Relaxed surfaces of LiO7AgNa2P2 (C2221)

Miller indices refer to the conventional cell with roughly a = 9.0 Å, b = 5.5 Å, c = 12.3 Å. A slab's termination, or an adsorbate's site, needn't be the most stable one. Unless it was free, the lattice is the bulk crystal's, which may come from another functional.

A (001) slab (4 Ag, 4 Li, 8 Na, 28 O and 8 P atoms), relaxed in r2SCAN+rVV10:
52
Lattice="5.5016 0 0 0 9.1296 0 0 0 26.9585" pbc="T T F"
Ag 0.986 8.858 7.807
O 0.159 6.698 7.981
O 2.219 1.494 8.249
Na 0.668 3.191 8.848
O 4.384 0.249 8.876
O 2.045 5.253 8.942
Na 3.582 7.173 8.879
P 3.393 1.353 9.213
P 0.936 6.252 9.211
O 4.041 2.691 9.539
O 1.391 7.463 10.016
O 5.386 5.425 10.147
Li 2.888 4.131 10.247
Li 5.364 8.705 10.532
O 2.8 0.797 10.624
O 1.483 2.927 11.055
O 4.201 7.347 11.239
P 4.766 5.977 11.564
P 1.872 1.592 11.681
O 3.714 4.912 11.833
O 0.664 0.672 11.868
Na 4.722 2.792 11.929
Na 2.106 7.649 12.181
O 0.359 6.045 12.618
O 2.759 1.734 12.902
Ag 1.877 4.428 13.343
Ag 4.627 0.137 13.616
O 0.008 2.831 14.057
O 3.11 7.649 14.34
Na 4.857 6.046 14.778
Na 1.972 1.773 15.03
O 3.414 3.892 15.091
O 0.964 8.782 15.126
P 4.622 2.973 15.277
P 2.016 7.717 15.395
O 1.45 6.347 15.72
O 4.233 1.638 15.903
O 0.049 3.768 16.334
Li 2.614 4.989 16.426
Li 0.138 0.434 16.711
O 2.635 8.269 16.811
O 4.142 6.231 16.942
O 1.29 1.874 17.42
P 0.642 3.212 17.745
P 3.687 7.442 17.748
O 4.796 8.442 18.016
Na 3.419 1.374 18.111
O 1.633 4.315 18.082
Na 0.831 6.521 18.08
O 4.97 3.071 18.709
O 2.91 6.996 18.978
Ag 3.737 4.837 19.152

A (100) slab (6 Ag, 6 Li, 12 Na, 42 O and 12 P atoms), relaxed in r2SCAN+rVV10 with the first 36 atoms held:
78
Lattice="5.5016 0 0 0 12.1385 0 0 0 29.3801" pbc="T T F"
O 0 0 11.638
O 3.576 1.474 11.91
O 1.925 10.664 11.91
Li 2.751 6.069 11.975
Ag 1.824 3.035 12.408
Ag 3.678 9.104 12.408
Li 2.751 0 12.841
O 3.576 4.595 12.906
O 1.925 7.543 12.906
O 0 6.069 13.177
P 4.699 4.859 13.901
P 0.803 7.28 13.901
Na 4.797 1.591 14.017
O 0.193 3.72 14.047
O 5.308 8.418 14.047
Na 0.705 10.547 14.017
O 1.453 0.686 14.141
O 4.049 11.452 14.141
O 4.204 5.383 15.239
O 1.298 6.756 15.239
O 2.944 2.349 15.333
O 2.558 9.789 15.333
Na 2.046 4.478 15.364
Na 3.456 7.661 15.364
P 1.948 1.21 15.479
P 3.554 10.928 15.479
O 2.751 0 16.203
O 0.825 1.474 16.475
Li 0 6.069 16.54
O 4.676 10.664 16.475
Ag 4.574 3.035 16.972
Ag 0.927 9.104 16.972
Li 0 0 17.405
O 0.825 4.595 17.47
O 4.676 7.543 17.47
O 2.751 6.069 17.742
Li 4.858 5.744 7.752
O 4.678 7.6 8.304
O 0.694 4.72 8.378
Ag 0.567 9.331 8.424
O 2.832 6.069 8.534
P 1.893 4.889 9.282
P 3.526 7.328 9.289
Na 1.984 1.605 9.386
O 2.833 3.719 9.389
O 2.532 8.467 9.414
O 1.254 11.324 9.541
O 4.095 0.624 9.594
Na 3.42 10.608 9.674
Na 4.756 4.4 10.629
O 1.49 5.472 10.635
O 4.019 6.824 10.635
O 0.174 2.31 10.714
O 5.289 9.762 10.844
P 4.655 1.196 10.868
Na 0.677 7.598 10.898
P 0.78 10.926 10.938
P 1.971 4.856 18.442
Na 2.073 1.529 18.482
O 2.963 3.693 18.536
P 3.598 7.266 18.512
O 4.233 0.754 18.745
O 2.577 8.379 18.666
O 1.261 11.541 18.745
Na 3.497 10.47 18.751
Na 4.832 4.538 19.706
O 1.497 5.255 19.839
O 4.157 6.694 19.786
O 0.219 2.397 19.966
Na 0.767 7.674 19.994
O 5.419 9.788 19.991
P 4.727 1.259 20.092
P 0.858 10.959 20.098
O 5.421 0 20.846
Ag 2.184 3.261 20.956
O 2.056 10.789 21.002
O 3.574 1.531 21.077
Li 3.394 11.813 21.628

A (001) slab (8 Ag, 8 Li, 16 Na, 56 O and 16 P atoms), relaxed in r2SCAN+rVV10 with the first 58 atoms held:
104
Lattice="5.5016 0 0 0 9.1296 0 0 0 39.097" pbc="T T F"
O 2.944 1.64 12.794
O 0.193 6.204 12.794
Ag 4.574 0 13.479
Ag 1.824 4.565 13.479
O 0.193 2.925 14.165
O 2.944 7.49 14.165
Na 2.046 1.609 14.922
Na 4.797 6.174 14.922
O 3.576 4.067 15.04
O 0.825 8.632 15.04
P 4.699 3.072 15.304
P 1.948 7.636 15.304
O 4.204 1.733 15.828
O 1.453 6.298 15.828
Li 0 0.433 16.514
O 0 3.795 16.514
Li 2.751 4.998 16.514
O 2.751 8.36 16.514
O 1.298 1.733 17.2
O 4.049 6.298 17.2
P 0.803 3.072 17.724
P 3.554 7.636 17.724
O 1.925 4.067 17.988
O 4.676 8.632 17.988
Na 3.456 1.609 18.105
Na 0.705 6.174 18.105
O 5.308 2.925 18.863
O 2.558 7.49 18.863
Ag 0.927 0 19.548
Ag 3.678 4.565 19.548
O 2.558 1.64 20.234
O 5.308 6.204 20.234
Na 0.705 2.956 20.992
Na 3.456 7.521 20.992
O 4.676 0.498 21.109
O 1.925 5.063 21.109
P 3.554 1.493 21.373
P 0.803 6.058 21.373
O 4.049 2.831 21.897
O 1.298 7.396 21.897
O 2.751 0.77 22.583
Li 2.751 4.132 22.583
O 0 5.335 22.583
Li 0 8.697 22.583
O 1.453 2.831 23.269
O 4.204 7.396 23.269
P 1.948 1.493 23.793
P 4.699 6.058 23.793
O 0.825 0.498 24.057
O 3.576 5.063 24.057
Na 4.797 2.956 24.175
Na 2.046 7.521 24.175
O 2.944 1.64 24.932
O 0.193 6.204 24.932
Ag 4.574 0 25.618
Ag 1.824 4.565 25.618
O 0.193 2.925 26.303
O 2.944 7.49 26.303
Ag 0.986 8.855 7.817
O 2.275 1.527 8.144
O 0.051 6.617 8.063
O 4.432 0.299 8.825
Na 0.703 3.188 8.844
Na 3.524 7.223 8.9
O 2.006 5.256 9
P 3.418 1.391 9.144
P 0.885 6.241 9.272
O 4.049 2.721 9.533
O 1.356 7.507 9.985
Li 2.889 4.153 10.298
O 5.43 5.441 10.328
O 2.761 0.784 10.497
Li 5.365 8.761 10.509
O 1.536 2.928 11.098
O 4.159 7.418 11.215
P 1.949 1.568 11.645
P 4.693 6.063 11.656
O 0.741 0.666 11.894
O 3.626 5.003 11.89
Na 4.812 2.895 12.01
Na 2.018 7.643 12.118
Na 4.769 6.051 26.979
Na 2.061 1.67 27.087
O 3.492 3.899 27.203
O 0.876 8.692 27.207
P 1.942 7.631 27.441
P 4.7 2.996 27.452
O 1.408 6.277 27.882
O 4.287 1.637 27.999
O 0.01 3.781 28.6
Li 2.614 4.933 28.588
Li 0.138 0.411 28.799
O 2.679 8.253 28.769
O 4.107 6.188 29.112
O 1.298 1.844 29.564
P 3.636 7.453 29.825
P 0.667 3.174 29.953
O 4.757 8.439 30.097
Na 0.774 6.471 30.197
Na 3.454 1.377 30.253
O 1.681 4.266 30.272
O 5.026 3.038 30.953
O 2.801 7.077 31.034
Ag 3.737 4.839 31.28
